Relaxed structures from a DFT study of N at the coincidence interface of Ru(0001) with Ti(0001)

They can include metastable forms and reference structures, such as a clean host or a free molecule. Learned potentials proposed many of the starting structures, and made any amorphous part.

A slab (NRu96Ti52, net moment 14.4 μB), relaxed in r2SCAN with the first 29 atoms held:
149
Lattice="10.8168 0 0 -5.4084 9.3676 0 0 0 32.56" pbc="T T F"
Ti 4.628 0.299 13.322
Ti 7.493 0.902 13.322
Ti -0.381 1.521 13.312
Ti 2.62 2.539 13.312
Ti 5.489 3.175 13.334
Ti 8.312 3.745 13.309
Ti 0.238 4.629 13.312
Ti 3.227 5.357 13.309
Ti 6.235 6.019 13.253
Ti -1.747 6.795 13.334
Ti 1.174 7.487 13.322
Ti 4.145 8.086 13.334
Ti -3.652 8.955 13.309
Ru 4.827 2.066 15.428
Ru 7.557 2.175 15.438
Ru 6.242 4.485 15.444
Ru -3.258 6.792 15.444
Ru -0.456 6.776 15.428
Ru 2.244 6.795 15.438
Ru 4.903 6.78 15.444
Ru -1.915 9.086 15.438
Ru 3.516 9.214 15.428
Ru 2.104 2.04 15.521
Ru -0.555 2.217 15.521
Ru 0.929 4.432 15.521
Ru 3.573 4.399 15.46
Ru -1.849 4.524 15.46
Ru -4.655 9.133 15.46
Ru 0.826 9.141 15.472
Ti -0.007 0.011 6.498
Ti 2.91 0.742 6.515
Ti 5.824 1.445 6.515
Ti 8.739 2.157 6.514
Ti 0.824 2.889 6.51
Ti 3.731 3.609 6.498
Ti 6.652 4.33 6.498
Ti -1.252 5.048 6.498
Ti 1.642 5.769 6.515
Ti 4.567 6.489 6.497
Ti -3.337 7.216 6.498
Ti -0.426 7.941 6.514
Ti 2.482 8.649 6.515
Ti 4.566 0.249 8.681
Ti 7.485 0.97 8.681
Ti -0.408 1.686 8.682
Ti 2.484 2.426 8.683
Ti 5.394 3.135 8.661
Ti 8.312 3.847 8.661
Ti 0.398 4.559 8.682
Ti 3.32 5.296 8.662
Ti 6.233 6.013 8.659
Ti -1.672 6.725 8.661
Ti 1.24 7.451 8.681
Ti 4.161 8.178 8.661
Ti -3.748 8.896 8.662
Ti 2.897 0.752 11.046
Ti 8.752 2.17 11.045
Ti 3.79 3.632 11.024
Ti 6.679 4.319 11.012
Ti -1.296 5.091 11.023
Ti 1.643 5.757 11.045
Ti 4.542 6.479 11.013
Ti -3.336 7.249 11.012
Ti 5.39 9.324 11.024
Ti 5.828 1.464 11.055
Ti 0.826 2.893 11.071
Ti -0.439 7.939 11.054
Ti 2.495 8.643 11.055
Ru 2.173 0.527 17.628
Ru 4.871 0.538 17.598
Ru 7.576 0.572 17.595
Ru 10.276 0.572 17.626
Ru 0.824 2.896 17.649
Ru 3.521 2.876 17.625
Ru 6.21 2.895 17.599
Ru 8.915 2.915 17.631
Ru -0.504 5.242 17.622
Ru 4.882 5.237 17.606
Ru 7.587 5.239 17.616
Ru 2.203 5.25 17.63
Ru -1.863 7.561 17.605
Ru 0.842 7.58 17.598
Ru 3.539 7.603 17.599
Ru 6.229 7.584 17.615
Ru -0.541 2.119 19.729
Ru 2.18 2.104 19.726
Ru 4.885 2.106 19.71
Ru 7.574 2.121 19.717
Ru -1.881 4.465 19.724
Ru 0.835 4.466 19.726
Ru 3.538 4.453 19.718
Ru 6.234 4.454 19.72
Ru -3.23 6.801 19.706
Ru -0.517 6.806 19.715
Ru 2.187 6.81 19.714
Ru 4.878 6.803 19.72
Ru -4.596 9.138 19.725
Ru -1.875 9.131 19.719
Ru 0.825 9.141 19.715
Ru 3.521 9.145 19.712
Ru 2.174 0.554 21.855
Ru 4.878 0.552 21.868
Ru 7.582 0.558 21.869
Ru 10.288 0.555 21.876
Ru 0.823 2.897 21.857
Ru 3.527 2.897 21.863
Ru 6.229 2.902 21.876
Ru 8.933 2.902 21.876
Ru -0.526 5.239 21.854
Ru 2.179 5.24 21.863
Ru 4.879 5.24 21.854
Ru 7.583 5.239 21.871
Ru -1.88 7.578 21.87
Ru 0.824 7.582 21.869
Ru 3.532 7.583 21.876
Ru 6.231 7.581 21.87
Ru -0.531 2.116 24.012
Ru 2.175 2.124 24.008
Ru 4.881 2.114 24.008
Ru 7.582 2.119 24.014
Ru -1.888 4.461 24.027
Ru 0.831 4.454 24.007
Ru 3.521 4.453 24.008
Ru 6.238 4.461 24.028
Ru -3.234 6.801 23.957
Ru -0.533 6.807 24.022
Ru 2.175 6.802 24.009
Ru 4.884 6.806 24.028
Ru -4.59 9.135 24.027
Ru -1.878 9.135 24.023
Ru 0.821 9.142 24.013
Ru 3.527 9.141 24.012
Ru 2.175 0.626 26.046
Ru -0.467 5.206 26.046
Ru 4.818 5.204 26.048
Ru 4.873 0.543 26.064
Ru 10.293 0.543 26.064
Ru 7.582 0.555 26.056
Ru 0.824 2.898 26.053
Ru 3.526 2.898 26.056
Ru 6.241 2.909 26.065
Ru 8.928 2.912 26.065
Ru 2.175 5.237 26.055
Ru 7.584 5.15 26.122
Ru -1.803 7.628 26.121
Ru 0.807 7.584 26.065
Ru 3.539 7.58 26.065
Ru 6.152 7.627 26.122
N -3.233 6.803 27.091
